Relaxed structures from a DFT study of a free-standing 1.16 nm thick (100) film of Ir (Fm-3m); 6 atomic layers

They can include metastable forms, forms that only their symmetry keeps from distorting, and reference structures, such as a clean host or a free molecule. Many lattices were held, and may come from another functional.

A film (6 Ir atoms), relaxed in PBEsol:
6
Lattice="2.724 0 0 0 2.724 0 0 0 24.6" pbc="T T F"
Ir 1.362 1.362 7.611
Ir 0 0 9.419
Ir 1.362 1.362 11.338
Ir 0 0 13.262
Ir 1.362 1.362 15.181
Ir 0 0 16.989

A film (6 Ir atoms), relaxed in r2SCAN:
6
Lattice="2.724 0 0 0 2.724 0 0 0 24.6" pbc="T T F"
Ir 1.362 1.362 7.575
Ir 0 0 9.393
Ir 1.362 1.362 11.335
Ir 0 0 13.265
Ir 1.362 1.362 15.207
Ir 0 0 17.025
